Relaxed structures: P63mc CdS(10-10) on I4/mmm Ba2PbO4(001)

2 cells of CdS(10-10) on 3 of Ba2PbO4(001), with [1-210] along [010]; the film is strained by +3.9% and −4.4% in the plane and +0.1% along its normal. The learned potential PET-MAD placed the film on the substrate, for up to three pairs of terminations. DFT then relaxed up to 6 Å on each side of the interface, with the rest of the substrate held and the rest of the film rigid, and the same atoms of each slab alone.

The interface (18 Ba, 24 Cd, 36 O, 9 Pb and 24 S atoms), relaxed in r2SCAN+rVV10:
111
Lattice="4.3103 0 0 0 12.931 0 0 0 53.76" pbc="T T F"
O 4.304 0.004 7.356
O 4.304 4.314 7.356
O 4.304 8.624 7.356
Ba 2.155 2.153 7.574
Ba 2.155 6.463 7.574
Ba 2.155 10.774 7.574
Pb 4.308 0.002 9.483
O 4.3 2.157 9.473
O 2.152 4.306 9.475
Pb 4.308 4.312 9.483
O 4.3 6.467 9.473
O 2.152 8.616 9.475
Pb 4.308 8.623 9.483
O 4.3 10.777 9.473
O 2.152 12.927 9.475
Ba 2.148 2.151 11.406
Ba 2.148 6.462 11.406
Ba 2.148 10.772 11.406
O 4.309 0.007 11.64
O 4.309 4.317 11.64
O 4.309 8.628 11.64
O 2.155 2.155 13.939
O 2.155 6.465 13.939
O 2.155 10.776 13.939
Ba 0 0 14.182
Ba 0 4.31 14.182
Ba 0 8.621 14.182
O 2.155 0 16.1
O 0 2.155 16.1
Pb 2.155 2.155 16.1
O 2.155 4.31 16.1
O 0 6.465 16.1
Pb 2.155 6.465 16.1
O 2.155 8.621 16.1
O 0 10.776 16.1
Pb 2.155 10.776 16.1
Ba 0 0 18.017
Ba 0 4.31 18.017
Ba 0 8.621 18.017
O 2.155 2.155 18.261
O 2.155 6.465 18.261
O 2.155 10.776 18.261
O 0.005 4.127 20.45
O 0.005 8.892 20.639
O 0.005 12.756 20.655
Ba 2.158 2.097 20.809
Ba 2.158 6.562 20.779
Ba 2.158 10.761 20.868
O 0.003 6.511 22.332
Pb 0.004 4.321 22.533
O 2.16 4.292 22.553
O 0.005 2.112 22.694
Pb 0.005 8.608 22.833
Pb 0.005 12.923 22.827
O 2.16 8.657 22.873
O 2.161 12.893 22.892
O 0.005 10.754 23.217
O 0.005 4.407 24.585
Ba 2.161 6.28 24.6
Ba 2.158 2.39 24.663
O 0.006 7.913 24.918
Ba 2.16 10.969 24.891
O 0.009 0.187 25.025
Cd 0.008 7.842 27.111
Cd 0.008 0.702 27.155
S 0.01 3.264 27.291
S 0.008 10.314 27.359
S 2.164 6.735 28.058
Cd 2.165 4.095 28.286
S 2.164 0.26 28.358
Cd 2.163 10.687 28.661
Cd 2.166 7.247 30.612
Cd 2.166 1.05 30.766
S 2.166 3.574 30.775
S 2.166 9.791 30.942
S 0.011 0.271 31.883
Cd 0.011 4.184 31.908
S 0.011 6.736 31.883
Cd 0.011 10.65 31.908
Cd 0.011 0.95 34.322
S 0.012 3.501 34.347
Cd 0.011 7.415 34.322
S 0.012 9.966 34.347
S 2.166 0.271 35.479
Cd 2.166 4.184 35.504
S 2.166 6.736 35.479
Cd 2.166 10.65 35.504
Cd 2.166 0.95 37.918
S 2.167 3.501 37.943
Cd 2.166 7.415 37.918
S 2.167 9.966 37.943
S 0.011 0.271 39.075
Cd 0.011 4.184 39.1
S 0.011 6.736 39.075
Cd 0.011 10.65 39.1
Cd 0.011 0.95 41.514
S 0.012 3.501 41.539
Cd 0.011 7.415 41.514
S 0.012 9.966 41.539
Cd 2.167 4.241 42.619
Cd 2.167 10.706 42.619
S 2.166 0.312 42.692
S 2.166 6.777 42.692
S 2.17 3.54 45.073
S 2.17 10.005 45.073
Cd 2.168 0.965 45.205
Cd 2.168 7.43 45.205
Cd 0.015 4.613 45.694
Cd 0.015 11.078 45.694
S 0.013 0.453 46.409
S 0.013 6.918 46.409

The strained slab of P63mc CdS(10-10) alone (24 Cd and 24 S atoms), relaxed in r2SCAN+rVV10:
48
Lattice="4.3103 0 0 0 12.931 0 0 0 33.6" pbc="T T F"
S 0.015 3.694 7.107
S 0.015 10.156 7.104
Cd 0.017 1.388 7.817
Cd 0.017 7.851 7.818
Cd 2.17 4.201 8.307
Cd 2.17 10.667 8.303
S 2.172 0.31 8.44
S 2.171 6.776 8.443
S 2.168 3.546 10.817
S 2.168 10.015 10.815
Cd 2.168 1.011 10.89
Cd 2.168 7.48 10.892
S 0.013 0.272 11.97
Cd 0.013 4.186 11.994
S 0.013 6.738 11.97
Cd 0.013 10.652 11.994
Cd 0.013 0.951 14.409
S 0.013 3.502 14.434
Cd 0.013 7.417 14.409
S 0.013 9.968 14.434
S 2.168 0.272 15.566
Cd 2.168 4.186 15.591
S 2.168 6.738 15.566
Cd 2.168 10.652 15.591
Cd 2.168 0.951 18.005
S 2.169 3.502 18.03
Cd 2.168 7.417 18.005
S 2.169 9.968 18.03
S 0.013 0.272 19.162
Cd 0.013 4.186 19.187
S 0.013 6.738 19.162
Cd 0.013 10.652 19.187
Cd 0.013 0.951 21.601
S 0.013 3.502 21.626
Cd 0.013 7.417 21.601
S 0.013 9.968 21.626
Cd 2.169 4.242 22.706
Cd 2.169 10.708 22.706
S 2.168 0.313 22.779
S 2.168 6.779 22.779
S 2.172 3.541 25.159
S 2.172 10.007 25.159
Cd 2.17 0.966 25.291
Cd 2.17 7.432 25.291
Cd 0.017 4.614 25.781
Cd 0.017 11.08 25.781
S 0.014 0.454 26.496
S 0.014 6.92 26.496
